Relaxed structures from a DFT study of Br on S's site in free-standing monolayer 1T-ZrS2

They can include metastable forms and reference structures, such as a clean host or a free molecule. Learned potentials proposed many of the starting structures, and made any amorphous part.

A slab (BrS71Zr36, charge +2, net moment 1 μB), relaxed in r2SCAN+rVV10:
108
Lattice="22.0701 0 0 -11.035 19.1132 0 0 0 19" pbc="T T F"
S 11.035 16.934 7.94
S 1.815 1.081 7.977
S 5.522 1.078 7.977
S 9.197 1.071 7.98
S 12.871 1.071 7.978
S 16.547 1.077 7.974
S 20.256 1.081 7.976
S 0 4.222 7.987
S 3.729 4.279 7.961
S 7.361 4.255 8.001
S 11.034 4.256 7.995
S 14.707 4.255 7.998
S 18.341 4.28 7.957
S -1.851 7.431 7.99
S 1.851 7.431 7.991
S 5.524 7.433 8.004
S 9.197 7.432 8.008
S 12.871 7.432 8.006
S 16.546 7.433 8.001
S -3.683 10.613 7.986
S 0 10.616 7.98
S 3.683 10.613 7.987
S 7.361 10.609 7.99
S 11.034 10.61 7.998
S 14.708 10.61 7.989
S -5.52 13.797 7.974
S -1.839 13.801 7.975
S 1.838 13.801 7.974
S 5.519 13.796 7.974
S 9.197 13.794 7.982
S 12.873 13.795 7.982
S -7.363 16.982 7.969
S -3.676 16.991 7.964
S -0.001 16.991 7.97
S 3.675 16.99 7.962
S 7.363 16.982 7.966
Zr 1.955 3.254 9.308
Zr 20.112 3.255 9.306
Zr 11.036 18.979 9.294
Zr 9.207 3.187 9.432
Zr 12.86 3.186 9.43
Zr 0 6.382 9.411
Zr -5.525 9.567 9.432
Zr -1.835 9.566 9.419
Zr 1.835 9.567 9.42
Zr 5.525 9.567 9.435
Zr 9.198 9.554 9.447
Zr 12.871 9.555 9.446
Zr -7.352 12.731 9.419
Zr -3.675 12.744 9.416
Zr 0 12.746 9.42
Zr 3.675 12.744 9.416
Zr 7.351 12.731 9.419
Zr 11.034 12.73 9.432
Zr -9.168 15.888 9.437
Zr -5.507 15.927 9.398
Zr -1.836 15.925 9.411
Zr 1.835 15.925 9.411
Zr 5.507 15.927 9.396
Zr 9.167 15.889 9.436
Zr -7.348 19.108 9.392
Zr -3.671 19.105 9.404
Zr 0 19.109 9.413
Zr 3.673 19.105 9.401
Zr 7.349 19.109 9.389
Zr 5.564 3.179 9.457
Zr 16.503 3.181 9.452
Zr -3.699 6.416 9.461
Zr 3.698 6.415 9.464
Zr 7.366 6.376 9.455
Zr 11.035 6.375 9.453
Zr 14.702 6.377 9.451
S 3.66 2.133 10.832
S 18.409 2.133 10.828
S -1.844 5.284 10.838
S 1.841 5.284 10.84
S 3.68 14.872 10.85
S -9.218 18.057 10.821
S -5.528 18.055 10.841
S 5.527 18.055 10.839
S 9.216 18.057 10.819
S 7.364 2.108 10.876
S 11.036 2.114 10.87
S 14.706 2.109 10.873
S 5.519 5.308 10.886
S 9.198 5.302 10.887
S 12.872 5.302 10.885
S 16.55 5.307 10.882
S -3.674 8.508 10.882
S -0.001 8.485 10.86
S 3.673 8.508 10.884
S 7.354 8.501 10.886
S 11.035 8.497 10.889
S 14.716 8.501 10.883
S -5.515 11.687 10.867
S -1.838 11.682 10.861
S 1.838 11.683 10.861
S 5.514 11.688 10.868
S 9.191 11.687 10.873
S 12.879 11.686 10.872
S -7.345 14.867 10.862
S -3.68 14.872 10.85
S 0 14.869 10.855
S 7.344 14.867 10.861
S 11.034 14.865 10.862
S -1.842 18.049 10.852
S 1.843 18.05 10.85
Br 0 2.118 11.06

A slab (BrS71Zr36, charge +1), relaxed in r2SCAN+rVV10:
108
Lattice="22.0701 0 0 -11.035 19.1132 0 0 0 19" pbc="T T F"
S 18.336 4.28 7.949
S 1.816 1.076 7.978
S 5.523 1.077 7.983
S 9.197 1.073 7.986
S 12.871 1.074 7.982
S 16.547 1.077 7.974
S 20.257 1.075 7.972
S 0.002 4.217 7.974
S 3.735 4.279 7.956
S 7.364 4.257 8.012
S 11.034 4.261 8.009
S 14.706 4.258 8.005
S -1.855 7.43 7.976
S 1.857 7.429 7.977
S 5.531 7.433 8.01
S 9.201 7.436 8.03
S 12.868 7.436 8.028
S 16.539 7.435 8.006
S -3.69 10.615 7.983
S 0 10.617 7.965
S 3.691 10.613 7.983
S 7.37 10.61 8.009
S 11.035 10.612 8.03
S 14.701 10.612 8.009
S -5.527 13.797 7.987
S -1.842 13.803 7.971
S 1.841 13.802 7.969
S 5.528 13.795 7.982
S 9.202 13.792 8.009
S 12.869 13.793 8.012
S 11.037 16.924 7.956
S -7.367 16.977 7.984
S -3.68 16.99 7.97
S -0.001 16.992 7.97
S 3.679 16.989 7.963
S 7.369 16.976 7.976
Zr 1.959 3.258 9.296
Zr 20.108 3.257 9.291
Zr 11.037 18.977 9.294
Zr 9.209 3.187 9.441
Zr 12.86 3.186 9.437
Zr 0.002 6.384 9.389
Zr -5.526 9.568 9.439
Zr -1.835 9.567 9.402
Zr 1.835 9.567 9.403
Zr 5.526 9.569 9.44
Zr -7.351 12.73 9.443
Zr -3.674 12.745 9.416
Zr 0 12.746 9.408
Zr 3.675 12.744 9.413
Zr 7.352 12.731 9.439
Zr -5.506 15.926 9.41
Zr -1.835 15.925 9.411
Zr 1.835 15.925 9.407
Zr 5.506 15.926 9.401
Zr -7.347 19.107 9.398
Zr -3.67 19.103 9.409
Zr 0.001 19.108 9.415
Zr 3.672 19.103 9.401
Zr 7.348 19.108 9.389
Zr 5.567 3.178 9.462
Zr 16.5 3.179 9.454
Zr -3.699 6.418 9.455
Zr 3.702 6.418 9.461
Zr 7.369 6.377 9.468
Zr 11.036 6.375 9.474
Zr 14.702 6.378 9.464
Zr 9.199 9.554 9.475
Zr 12.871 9.555 9.474
Zr 11.035 12.729 9.467
Zr -9.167 15.887 9.464
Zr 9.166 15.889 9.459
S 3.656 2.137 10.83
S 18.415 2.136 10.822
S -1.839 5.283 10.823
S 1.837 5.284 10.827
S 0 8.483 10.841
S -1.833 11.678 10.85
S 1.835 11.679 10.849
S 0.002 14.865 10.849
S 3.678 14.87 10.848
S 1.844 18.048 10.848
S -9.219 18.065 10.83
S -5.527 18.057 10.849
S 5.527 18.057 10.839
S 9.216 18.065 10.825
S 7.363 2.107 10.882
S 11.037 2.111 10.875
S 14.709 2.107 10.875
S 5.513 5.308 10.889
S 9.196 5.298 10.901
S 12.876 5.297 10.898
S 16.558 5.306 10.883
S -3.666 8.507 10.876
S 3.666 8.508 10.878
S 7.347 8.5 10.901
S 11.036 8.494 10.915
S 14.724 8.498 10.898
S -5.506 11.685 10.876
S 5.507 11.687 10.874
S 9.186 11.687 10.9
S 12.883 11.685 10.901
S -7.339 14.869 10.882
S -3.675 14.869 10.853
S 7.339 14.87 10.877
S 11.034 14.871 10.889
S -1.841 18.047 10.853
Br 0 2.122 11.051

A slab (BrS71Zr36, net moment 1 μB), relaxed in r2SCAN+rVV10:
108
Lattice="22.0701 0 0 -11.035 19.1132 0 0 0 19" pbc="T T F"
S 3.727 4.275 7.94
S 18.343 4.275 7.94
S 11.036 16.933 7.939
S 1.817 1.074 7.984
S 5.523 1.073 7.977
S 9.198 1.068 7.981
S 12.872 1.068 7.981
S 16.547 1.072 7.977
S 20.254 1.075 7.984
S 0 4.221 7.986
S 7.363 4.255 7.995
S 11.035 4.256 7.986
S 14.707 4.256 7.995
S -1.851 7.431 7.978
S 1.851 7.431 7.978
S 5.528 7.434 7.995
S 9.199 7.434 8.006
S 12.871 7.434 8.006
S 16.542 7.434 7.995
S -3.685 10.616 7.981
S 0 10.618 7.965
S 3.685 10.616 7.981
S 7.364 10.613 7.985
S 11.035 10.614 8.005
S 14.706 10.614 7.985
S -5.522 13.798 7.98
S -1.84 13.803 7.975
S 1.84 13.803 7.974
S 5.522 13.798 7.98
S 9.2 13.793 7.993
S 12.871 13.794 7.994
S -7.363 16.98 7.977
S -3.678 16.99 7.964
S 0 16.99 7.975
S 3.679 16.989 7.964
S 7.364 16.98 7.976
Zr 1.965 3.258 9.307
Zr 20.106 3.258 9.307
Zr 11.036 18.97 9.305
Zr 9.209 3.187 9.43
Zr 12.86 3.187 9.429
Zr 16.501 3.18 9.45
Zr 0 6.379 9.399
Zr 7.367 6.377 9.448
Zr 14.703 6.377 9.448
Zr -1.835 9.565 9.409
Zr 1.836 9.564 9.409
Zr 5.526 9.568 9.43
Zr 16.544 9.568 9.429
Zr -7.352 12.73 9.429
Zr -3.675 12.744 9.417
Zr 0.001 12.745 9.416
Zr 3.675 12.744 9.416
Zr 7.352 12.73 9.428
Zr 11.035 12.73 9.446
Zr -9.167 15.886 9.45
Zr -5.509 15.926 9.408
Zr -1.836 15.925 9.416
Zr 1.836 15.926 9.416
Zr 5.508 15.926 9.407
Zr 9.166 15.887 9.448
Zr -7.349 19.108 9.398
Zr -3.672 19.105 9.409
Zr 0.001 19.109 9.417
Zr 3.674 19.105 9.409
Zr 7.351 19.109 9.398
Zr 5.568 3.179 9.45
Zr -3.7 6.418 9.451
Zr 3.7 6.417 9.451
Zr 11.035 6.376 9.451
Zr 9.2 9.554 9.451
Zr 12.87 9.554 9.45
S 3.663 2.136 10.832
S 18.407 2.136 10.832
S -1.843 5.289 10.833
S 1.843 5.289 10.833
S -9.215 18.058 10.832
S -5.526 18.056 10.849
S 5.527 18.056 10.848
S 9.215 18.057 10.831
S 7.362 2.112 10.883
S 11.035 2.114 10.87
S 14.708 2.112 10.882
S 5.52 5.31 10.878
S 9.197 5.301 10.884
S 12.873 5.301 10.884
S 16.55 5.31 10.878
S -3.672 8.505 10.882
S 0 8.484 10.85
S 3.672 8.505 10.882
S 7.351 8.499 10.884
S 11.035 8.495 10.899
S 14.719 8.499 10.884
S -5.51 11.685 10.869
S -1.837 11.679 10.856
S 1.837 11.679 10.856
S 5.51 11.685 10.869
S 9.189 11.683 10.883
S 12.881 11.683 10.883
S -7.344 14.866 10.882
S -3.678 14.868 10.856
S 0 14.866 10.863
S 3.679 14.868 10.855
S 7.345 14.866 10.881
S 11.035 14.863 10.877
S -1.841 18.05 10.856
S 1.841 18.049 10.856
Br 0.001 2.122 11.061

A slab (BrS71Zr36, charge +1), relaxed in HSE06:
108
Lattice="22.0655 0 0 -11.0328 19.1093 0 0 0 19" pbc="T T F"
S 1.813 1.077 7.981
S 5.523 1.076 7.98
S 9.196 1.071 7.986
S 12.87 1.071 7.987
S 16.542 1.076 7.981
S 20.252 1.077 7.981
S 0 4.217 7.983
S 3.733 4.279 7.955
S 7.362 4.256 8.007
S 11.033 4.258 8.006
S 14.703 4.256 8.008
S 18.332 4.278 7.955
S -1.854 7.429 7.984
S 1.854 7.429 7.983
S 5.528 7.432 8.008
S 9.198 7.433 8.024
S 12.868 7.433 8.025
S 16.537 7.432 8.009
S -3.687 10.612 7.989
S 0 10.615 7.974
S 3.687 10.612 7.988
S 7.365 10.609 8.007
S 11.033 10.61 8.024
S 14.7 10.609 8.007
S -5.524 13.793 7.987
S -1.84 13.799 7.977
S 1.84 13.799 7.977
S 5.524 13.794 7.987
S 9.198 13.79 8.008
S 12.867 13.79 8.007
S 11.032 16.922 7.955
S -7.365 16.973 7.98
S -3.678 16.985 7.971
S 0 16.987 7.976
S 3.678 16.985 7.972
S 7.364 16.972 7.981
Zr 1.964 3.259 9.294
Zr 20.1 3.257 9.295
Zr 11.033 18.966 9.293
Zr 9.208 3.186 9.43
Zr 12.856 3.185 9.432
Zr 0.001 6.38 9.39
Zr -5.525 9.566 9.433
Zr -1.834 9.565 9.405
Zr 1.834 9.565 9.404
Zr 5.525 9.567 9.433
Zr -7.349 12.726 9.432
Zr -3.674 12.742 9.412
Zr 0 12.744 9.41
Zr 3.674 12.741 9.412
Zr 7.35 12.727 9.432
Zr -5.505 15.923 9.402
Zr -1.835 15.921 9.408
Zr 1.834 15.921 9.409
Zr 5.504 15.923 9.403
Zr -7.346 19.104 9.386
Zr -3.67 19.099 9.401
Zr 0 19.104 9.41
Zr 3.67 19.099 9.402
Zr 7.346 19.104 9.386
Zr 5.569 3.177 9.451
Zr 16.494 3.178 9.452
Zr -3.699 6.419 9.454
Zr 3.701 6.419 9.453
Zr 7.367 6.375 9.457
Zr 11.033 6.374 9.462
Zr 14.699 6.376 9.459
Zr 9.198 9.552 9.462
Zr 12.868 9.552 9.462
Zr 11.032 12.726 9.456
Zr -9.163 15.881 9.451
Zr 9.162 15.882 9.452
S 3.658 2.136 10.815
S 18.407 2.135 10.815
S -1.841 5.283 10.817
S 1.841 5.284 10.817
S 0 8.48 10.835
S -1.835 11.677 10.843
S 1.835 11.676 10.843
S -3.677 14.867 10.841
S 0 14.863 10.843
S 3.677 14.866 10.842
S -1.842 18.045 10.841
S 1.841 18.045 10.841
S -9.215 18.059 10.815
S -5.527 18.054 10.832
S 5.527 18.053 10.833
S 9.215 18.059 10.815
S 7.361 2.107 10.865
S 11.032 2.112 10.861
S 14.704 2.108 10.866
S 5.515 5.306 10.871
S 9.194 5.297 10.882
S 12.87 5.297 10.883
S 16.551 5.306 10.873
S -3.668 8.505 10.868
S 3.668 8.505 10.867
S 7.347 8.498 10.883
S 11.033 8.492 10.895
S 14.718 8.498 10.883
S -5.508 11.683 10.862
S 5.508 11.683 10.862
S 9.185 11.682 10.882
S 12.88 11.682 10.882
S -7.34 14.865 10.865
S 7.339 14.865 10.866
S 11.033 14.865 10.871
Br 0.001 2.122 11.045

A slab (BrS71Zr36, net moment 1 μB), relaxed in HSE06:
108
Lattice="22.0655 0 0 -11.0328 19.1093 0 0 0 19" pbc="T T F"
S 3.724 4.273 7.943
S 18.341 4.274 7.943
S 11.033 16.931 7.94
S 1.814 1.077 7.991
S 5.521 1.073 7.975
S 9.195 1.068 7.976
S 12.87 1.068 7.977
S 16.544 1.073 7.976
S 20.251 1.077 7.991
S 0 4.217 7.995
S 7.36 4.255 7.993
S 11.033 4.254 7.98
S 14.705 4.255 7.993
S -1.85 7.429 7.98
S 1.85 7.429 7.98
S 5.526 7.431 7.994
S 9.196 7.432 8.002
S 12.869 7.432 8.002
S 16.539 7.431 7.995
S -3.684 10.613 7.98
S 0 10.614 7.965
S 3.684 10.613 7.98
S 7.362 10.611 7.982
S 11.033 10.613 8.002
S 14.704 10.611 7.982
S -5.521 13.795 7.978
S -1.839 13.799 7.971
S 1.839 13.799 7.971
S 5.521 13.796 7.978
S 9.198 13.791 7.992
S 12.867 13.791 7.993
S -7.362 16.976 7.976
S -3.678 16.986 7.961
S 0 16.986 7.969
S 3.678 16.986 7.961
S 7.363 16.976 7.975
Zr 1.967 3.259 9.312
Zr 20.097 3.259 9.312
Zr 11.033 18.962 9.307
Zr 5.568 3.179 9.443
Zr 9.207 3.187 9.418
Zr 12.857 3.186 9.418
Zr 16.496 3.18 9.443
Zr -3.7 6.417 9.445
Zr 0 6.376 9.395
Zr 3.701 6.416 9.444
Zr 7.366 6.375 9.44
Zr 11.033 6.374 9.439
Zr 14.7 6.375 9.441
Zr -1.835 9.562 9.403
Zr 1.835 9.562 9.403
Zr 5.526 9.565 9.42
Zr 9.198 9.551 9.439
Zr 12.867 9.552 9.44
Zr 16.54 9.565 9.421
Zr -3.675 12.741 9.406
Zr 0 12.742 9.406
Zr 3.675 12.74 9.406
Zr 7.351 12.726 9.419
Zr 11.033 12.727 9.439
Zr 14.715 12.726 9.42
Zr -9.165 15.882 9.442
Zr -5.508 15.923 9.399
Zr -1.836 15.922 9.404
Zr 1.836 15.922 9.404
Zr 5.508 15.923 9.399
Zr 9.164 15.882 9.441
Zr -7.348 19.105 9.389
Zr -3.672 19.101 9.398
Zr 0 19.106 9.403
Zr 3.673 19.101 9.399
Zr 7.349 19.105 9.39
S 3.666 2.134 10.822
S 18.4 2.134 10.822
S -1.844 5.29 10.824
S 1.844 5.29 10.824
S 0 8.483 10.837
S -1.837 11.677 10.84
S 1.837 11.677 10.84
S -3.677 14.865 10.838
S 0 14.863 10.844
S 3.677 14.865 10.838
S -1.84 18.046 10.837
S 1.84 18.045 10.837
S -9.211 18.052 10.82
S -5.525 18.052 10.832
S 5.525 18.052 10.833
S 9.211 18.052 10.82
S 7.363 2.111 10.866
S 11.033 2.113 10.851
S 14.703 2.111 10.866
S 5.52 5.309 10.864
S 9.196 5.299 10.866
S 12.869 5.3 10.867
S 16.546 5.309 10.865
S -3.672 8.504 10.869
S 3.672 8.504 10.869
S 7.35 8.498 10.867
S 11.033 8.492 10.882
S 14.715 8.498 10.868
S -5.509 11.682 10.853
S 5.509 11.682 10.852
S 9.187 11.68 10.866
S 12.878 11.68 10.867
S -7.342 14.862 10.866
S 7.343 14.862 10.866
S 11.032 14.86 10.863
Br 0 2.12 11.06

A slab (BrS71Zr36, charge -1), relaxed in r2SCAN+rVV10:
108
Lattice="22.0701 0 0 -11.035 19.1132 0 0 0 19" pbc="T T F"
S 3.72 4.27 7.925
S 18.349 4.271 7.932
S 11.035 16.94 7.934
S 1.818 1.072 7.994
S 5.522 1.067 7.972
S 9.2 1.063 7.974
S 12.875 1.064 7.978
S 16.55 1.068 7.98
S 20.251 1.072 7.998
S -0.001 4.221 7.993
S 7.364 4.255 7.98
S 11.038 4.252 7.964
S 14.709 4.254 7.987
S -1.849 7.432 7.975
S 1.848 7.432 7.971
S 5.528 7.435 7.98
S 9.2 7.435 7.986
S 12.874 7.434 7.99
S 16.544 7.433 7.986
S -3.682 10.618 7.977
S 0 10.618 7.958
S 3.683 10.62 7.975
S 7.363 10.618 7.967
S 11.036 10.618 7.992
S 14.71 10.616 7.968
S -5.519 13.8 7.977
S -1.839 13.803 7.973
S 1.841 13.804 7.974
S 5.521 13.802 7.98
S 9.201 13.797 7.99
S 12.87 13.796 7.989
S -7.362 16.981 7.977
S -3.678 16.988 7.958
S 0.002 16.989 7.974
S 3.68 16.989 7.963
S 7.363 16.982 7.982
Zr 1.968 3.259 9.319
Zr 20.103 3.259 9.322
Zr 11.036 18.966 9.323
Zr 5.568 3.18 9.439
Zr 9.21 3.187 9.417
Zr 12.862 3.187 9.422
Zr 16.502 3.18 9.448
Zr -3.7 6.416 9.447
Zr 0.001 6.376 9.4
Zr 3.701 6.416 9.439
Zr 7.367 6.376 9.429
Zr 11.035 6.375 9.433
Zr 14.704 6.376 9.437
Zr -1.835 9.563 9.409
Zr 1.837 9.562 9.407
Zr 5.528 9.567 9.419
Zr 9.2 9.554 9.435
Zr 12.871 9.554 9.437
Zr 16.544 9.568 9.422
Zr -7.352 12.731 9.424
Zr -3.675 12.743 9.415
Zr 0.001 12.744 9.416
Zr 3.677 12.743 9.417
Zr 7.353 12.731 9.425
Zr 11.036 12.73 9.44
Zr -5.51 15.927 9.41
Zr -1.837 15.926 9.416
Zr 1.837 15.926 9.419
Zr 5.511 15.927 9.415
Zr -7.35 19.109 9.403
Zr -3.673 19.106 9.408
Zr 0.001 19.11 9.415
Zr 3.675 19.106 9.415
Zr 7.352 19.11 9.409
Zr -9.167 15.886 9.45
Zr 9.168 15.887 9.451
S 3.672 2.137 10.836
S 18.401 2.137 10.843
S -1.844 5.295 10.839
S 1.847 5.295 10.835
S -9.209 18.053 10.842
S 9.213 18.053 10.845
S 7.364 2.117 10.883
S 11.034 2.116 10.864
S 14.706 2.116 10.89
S 5.525 5.312 10.867
S 9.197 5.303 10.87
S 12.872 5.304 10.874
S 16.546 5.313 10.876
S -3.674 8.505 10.887
S 0.001 8.485 10.851
S 3.676 8.503 10.882
S 7.353 8.497 10.871
S 11.035 8.493 10.891
S 14.717 8.499 10.875
S -5.51 11.684 10.866
S -1.838 11.679 10.857
S 1.838 11.678 10.857
S 5.511 11.682 10.865
S 9.191 11.68 10.877
S 12.881 11.68 10.877
S -7.345 14.863 10.89
S -3.678 14.866 10.857
S -0.001 14.865 10.871
S 3.678 14.865 10.86
S 7.347 14.862 10.893
S 11.037 14.857 10.879
S -5.523 18.055 10.853
S -1.84 18.051 10.857
S 1.839 18.05 10.86
S 5.525 18.055 10.859
Br 0.003 2.123 11.075

A slab (BrS71Zr36, charge -2, net moment 1 μB), relaxed in r2SCAN+rVV10:
108
Lattice="22.0701 0 0 -11.035 19.1132 0 0 0 19" pbc="T T F"
S 3.718 4.272 7.933
S 18.348 4.272 7.93
S 11.033 16.942 7.924
S 1.815 1.076 7.992
S 5.52 1.07 7.97
S 9.195 1.067 7.974
S 12.87 1.066 7.968
S 16.547 1.071 7.968
S 20.253 1.075 7.985
S 0 4.221 7.99
S 7.36 4.254 7.981
S 11.032 4.252 7.969
S 14.706 4.255 7.977
S -1.849 7.431 7.973
S 1.847 7.43 7.971
S 5.525 7.432 7.984
S 9.196 7.432 7.984
S 12.87 7.433 7.986
S 16.542 7.433 7.978
S -3.683 10.616 7.968
S -0.002 10.617 7.96
S 3.681 10.615 7.97
S 7.359 10.613 7.965
S 11.034 10.614 7.981
S 14.707 10.614 7.965
S -5.521 13.801 7.969
S -1.841 13.803 7.964
S 1.837 13.803 7.966
S 5.518 13.799 7.964
S 9.199 13.794 7.976
S 12.869 13.795 7.973
S -7.362 16.984 7.965
S -3.681 16.991 7.958
S -0.002 16.99 7.964
S 3.676 16.99 7.953
S 7.362 16.983 7.962
Zr 1.967 3.257 9.325
Zr 20.102 3.258 9.321
Zr 11.036 18.965 9.32
Zr 5.568 3.18 9.445
Zr 9.209 3.186 9.424
Zr 12.86 3.185 9.421
Zr 16.501 3.18 9.441
Zr -3.702 6.416 9.443
Zr -0.001 6.375 9.405
Zr 3.7 6.415 9.446
Zr 7.366 6.375 9.438
Zr 11.034 6.374 9.436
Zr 14.703 6.376 9.435
Zr -1.837 9.563 9.41
Zr 1.836 9.563 9.411
Zr 5.526 9.567 9.422
Zr 9.199 9.554 9.433
Zr 12.87 9.554 9.433
Zr 16.544 9.567 9.42
Zr -7.352 12.73 9.417
Zr -3.676 12.744 9.413
Zr -0.001 12.744 9.414
Zr 3.675 12.744 9.412
Zr 7.352 12.73 9.416
Zr 11.035 12.73 9.431
Zr -9.167 15.885 9.438
Zr -5.511 15.926 9.406
Zr -1.838 15.925 9.414
Zr 1.836 15.926 9.412
Zr 5.511 15.926 9.402
Zr 9.169 15.886 9.436
Zr -7.351 19.109 9.403
Zr -3.674 19.106 9.41
Zr -0.001 19.108 9.414
Zr 3.674 19.106 9.405
Zr 7.351 19.109 9.397
S 3.67 2.134 10.847
S 18.4 2.134 10.841
S -1.847 5.292 10.845
S 1.847 5.293 10.844
S -9.212 18.05 10.843
S 9.212 18.049 10.836
S 7.365 2.113 10.888
S 11.037 2.114 10.872
S 14.708 2.112 10.883
S 5.524 5.311 10.882
S 9.2 5.303 10.879
S 12.873 5.302 10.88
S 16.547 5.31 10.875
S -3.674 8.503 10.885
S 0 8.485 10.859
S 3.677 8.504 10.886
S 7.354 8.5 10.88
S 11.036 8.495 10.889
S 14.717 8.499 10.878
S -5.512 11.684 10.869
S -1.837 11.679 10.858
S 1.839 11.68 10.862
S 5.513 11.685 10.864
S 9.191 11.682 10.876
S 12.881 11.681 10.873
S -7.346 14.861 10.881
S -3.678 14.866 10.861
S 0.002 14.865 10.865
S 3.68 14.867 10.858
S 7.348 14.862 10.879
S 11.035 14.858 10.874
S -1.839 18.048 10.863
S 1.843 18.048 10.857
S -5.524 18.051 10.855
S 5.526 18.053 10.853
Br -0.003 2.12 11.076

A slab (BrS71Zr36, charge +1), relaxed in rev-vdW-DF2:
108
Lattice="21.9866 0 0 -10.9933 19.041 0 0 0 19" pbc="T T F"
S 3.721 4.262 7.943
S 18.267 4.263 7.936
S 10.995 16.86 7.943
S 1.809 1.071 7.965
S 5.502 1.073 7.97
S 9.161 1.069 7.974
S 12.822 1.069 7.969
S 16.484 1.073 7.962
S 20.18 1.071 7.96
S 0.002 4.201 7.961
S 7.336 4.241 7.999
S 10.992 4.245 7.996
S 14.65 4.242 7.992
S -1.848 7.402 7.963
S 1.849 7.401 7.965
S 5.509 7.404 7.997
S 9.165 7.407 8.017
S 12.819 7.408 8.015
S 16.476 7.406 7.993
S -3.677 10.574 7.971
S 0 10.577 7.952
S 3.677 10.573 7.97
S 7.341 10.57 7.996
S 10.993 10.572 8.017
S 14.645 10.572 7.997
S -5.507 13.744 7.975
S 1.834 13.75 7.956
S 5.507 13.743 7.969
S 9.167 13.739 7.996
S 12.82 13.741 7.999
S -1.836 13.75 7.958
S -7.339 16.913 7.971
S -3.667 16.926 7.958
S -0.001 16.927 7.958
S 3.665 16.925 7.95
S 7.341 16.911 7.963
Zr 1.952 3.246 9.296
Zr 20.032 3.244 9.291
Zr 10.995 18.904 9.294
Zr 9.174 3.174 9.441
Zr 12.811 3.174 9.438
Zr 0.001 6.359 9.389
Zr -5.505 9.531 9.439
Zr -1.829 9.531 9.402
Zr 1.828 9.531 9.403
Zr 5.505 9.532 9.44
Zr -7.324 12.682 9.443
Zr -3.661 12.696 9.416
Zr 0 12.698 9.408
Zr 3.661 12.696 9.413
Zr 7.324 12.682 9.439
Zr -5.486 15.866 9.41
Zr -1.829 15.864 9.411
Zr 1.828 15.864 9.407
Zr 5.485 15.865 9.401
Zr -7.319 19.034 9.398
Zr -3.657 19.031 9.409
Zr 0 19.036 9.414
Zr 3.658 19.03 9.401
Zr 7.32 19.035 9.389
Zr 5.546 3.165 9.462
Zr 16.437 3.167 9.454
Zr -3.685 6.393 9.455
Zr 3.688 6.394 9.46
Zr 7.341 6.352 9.468
Zr 10.994 6.351 9.474
Zr 14.646 6.354 9.464
Zr 9.164 9.518 9.475
Zr 12.822 9.518 9.474
Zr 10.993 12.68 9.467
Zr -9.133 15.826 9.464
Zr 9.131 15.828 9.459
S 3.642 2.128 10.842
S 18.345 2.128 10.835
S -1.833 5.262 10.835
S 1.83 5.263 10.839
S -9.185 17.997 10.843
S 9.181 17.996 10.838
S 7.335 2.099 10.894
S 10.995 2.103 10.887
S 14.653 2.098 10.887
S 5.492 5.287 10.902
S 9.161 5.278 10.914
S 12.827 5.277 10.91
S 16.495 5.285 10.895
S -3.652 8.474 10.888
S 0 8.45 10.854
S 3.652 8.475 10.891
S 7.319 8.467 10.913
S 10.994 8.462 10.928
S 14.668 8.466 10.911
S -5.486 11.64 10.889
S -1.827 11.634 10.862
S 1.828 11.634 10.861
S 5.486 11.642 10.886
S 9.151 11.642 10.913
S 12.834 11.641 10.914
S -7.312 14.812 10.895
S -3.662 14.813 10.866
S 0.001 14.809 10.862
S 3.663 14.814 10.86
S 7.311 14.813 10.889
S 10.992 14.814 10.902
S -5.506 17.988 10.861
S -1.834 17.979 10.865
S 1.837 17.979 10.861
S 5.506 17.988 10.852
Br -0.001 2.114 11.064
